Relaxed structures from a DFT study of these cases:
- cleavage on the (110) plane of TiSi2 (Fddd); C54 structure, axes b < a < c
- the (110) surface of TiSi2 (Fddd); C54 structure, axes b < a < c, cut between atomic planes 0.72 Å apart, with Si outermost on both sides

They can include metastable forms, forms that only their symmetry keeps from distorting, and reference structures, such as a clean host or a free molecule. Many lattices were held, and may come from another functional. Learned potentials proposed many of the starting structures, and made any amorphous part.

A slab (32 Si and 16 Ti atoms), relaxed in r2SCAN with the first 12 atoms held:
48
Lattice="4.761 0 0 0 8.5144 0 0 0 29.8" pbc="T T F"
Si 2.4 0 13.175
Si 0.019 6.386 13.175
Ti 3.622 2.129 13.848
Ti 1.242 4.257 13.848
Si 0.084 0 14.52
Si 2.464 6.386 14.52
Si 1.22 2.129 15.243
Si 3.6 4.257 15.243
Ti 2.442 0 15.915
Ti 0.062 6.386 15.915
Si 3.665 2.129 16.587
Si 1.284 4.257 16.587
Si 2.483 6.024 6.84
Si 4.011 4.131 6.867
Si 0.125 0.628 7.001
Ti 0.074 6.518 7.651
Ti 2.457 8.444 7.681
Si 3.505 2.216 8.201
Si 1.236 4.345 8.276
Si 2.355 6.447 9.215
Si 0.014 8.459 9.248
Ti 1.247 2.161 9.57
Ti 3.589 4.257 9.679
Si 2.472 0.065 10.425
Si 0.088 6.339 10.429
Si 3.612 2.167 11.079
Si 1.213 4.219 11.114
Ti 0.034 0.013 11.801
Ti 2.424 6.386 11.786
Si 1.272 2.128 12.457
Si 3.65 4.26 12.458
Si 0.028 0 17.309
Si 2.412 6.377 17.307
Ti 1.257 2.129 17.968
Ti 3.637 4.261 17.996
Si 0.103 6.392 18.646
Si 2.476 8.496 18.626
Si 3.576 2.114 19.373
Si 1.202 4.298 19.364
Ti 2.502 6.374 20.081
Ti 0.014 8.471 20.125
Si 1.269 2.148 20.573
Si 3.668 4.223 20.875
Si 0.197 6.206 21.332
Si 2.391 0.056 21.355
Ti 3.697 2.042 22.034
Ti 1.314 4.117 22.065
Si 1.313 1.592 22.917

A slab (32 Si and 16 Ti atoms), relaxed in r2SCAN with the first 12 atoms held:
48
Lattice="4.761 0 0 0 8.5144 0 0 0 28.3" pbc="T T F"
Si 3.58 2.129 12.452
Si 1.199 4.257 12.452
Ti 0.041 0 13.125
Ti 2.422 6.386 13.125
Si 1.264 2.129 13.797
Si 3.644 4.257 13.797
Si 2.4 0 14.52
Si 0.019 6.386 14.52
Ti 3.622 2.129 15.192
Ti 1.242 4.257 15.192
Si 0.084 0 15.865
Si 2.464 6.386 15.865
Si 2.152 0.184 6.457
Si 4.532 6.201 6.457
Ti 3.598 2.131 6.964
Ti 1.217 4.255 6.964
Si 2.322 6.459 7.551
Si 4.703 8.441 7.551
Si 1.198 2.077 8.167
Si 3.579 4.309 8.167
Ti 0.004 6.391 9.052
Ti 2.384 8.509 9.052
Si 3.636 2.144 9.616
Si 1.255 4.242 9.616
Si 4.73 0.022 10.401
Si 2.349 6.364 10.401
Ti 1.234 2.126 11.023
Ti 3.615 4.26 11.023
Si 0.059 6.391 11.743
Si 2.439 8.509 11.743
Si 1.224 2.134 16.574
Si 3.605 4.252 16.574
Ti 2.429 0.003 17.294
Ti 0.049 6.383 17.294
Si 3.695 2.107 17.916
Si 1.314 4.279 17.916
Si 2.408 6.401 18.701
Si 0.028 8.499 18.701
Ti 1.279 2.134 19.265
Ti 3.66 4.252 19.265
Si 2.465 0.052 20.15
Si 0.085 6.334 20.15
Si 3.722 2.202 20.766
Si 1.341 4.184 20.766
Ti 2.446 6.388 21.353
Ti 0.066 8.512 21.353
Si 1.512 1.944 21.86
Si 3.892 4.442 21.86

A slab (32 Si and 16 Ti atoms), relaxed in r2SCAN with the first 12 atoms held:
48
Lattice="4.761 0 0 0 8.5144 0 0 0 28.3" pbc="T T F"
Si 3.579 2.129 12.452
Si 1.199 4.258 12.452
Ti 0.041 0 13.125
Ti 2.422 6.386 13.125
Si 1.264 2.129 13.797
Si 3.644 4.258 13.797
Si 2.4 0 14.52
Si 0.019 6.386 14.52
Ti 3.622 2.129 15.192
Ti 1.242 4.258 15.192
Si 0.084 0 15.864
Si 2.464 6.386 15.864
Si 1.232 1.588 6.187
Si 3.613 4.799 6.187
Ti 3.572 2.223 6.925
Ti 1.192 4.164 6.925
Si 4.751 0.13 7.673
Si 2.371 6.256 7.673
Si 1.212 2.2 8.48
Si 3.592 4.187 8.48
Ti 0.037 6.405 8.88
Ti 2.417 8.496 8.88
Si 3.661 2.069 9.711
Si 1.28 4.318 9.711
Si 2.404 6.422 10.394
Si 0.024 8.48 10.394
Ti 1.222 2.126 11.067
Ti 3.602 4.261 11.067
Si 2.452 0.008 11.733
Si 0.071 6.379 11.733
Si 1.212 2.122 16.584
Si 3.592 4.265 16.584
Ti 2.442 0.004 17.25
Ti 0.061 6.383 17.25
Si 3.64 2.164 17.923
Si 1.259 4.222 17.923
Si 0.003 0.061 18.605
Si 2.383 6.326 18.605
Ti 1.246 2.148 19.436
Ti 3.627 4.239 19.436
Si 0.071 6.457 19.837
Si 2.452 8.444 19.837
Si 3.673 1.999 20.643
Si 1.293 4.388 20.643
Ti 2.472 6.48 21.392
Ti 0.091 8.421 21.392
Si 2.431 0.542 22.13
Si 0.051 5.845 22.13
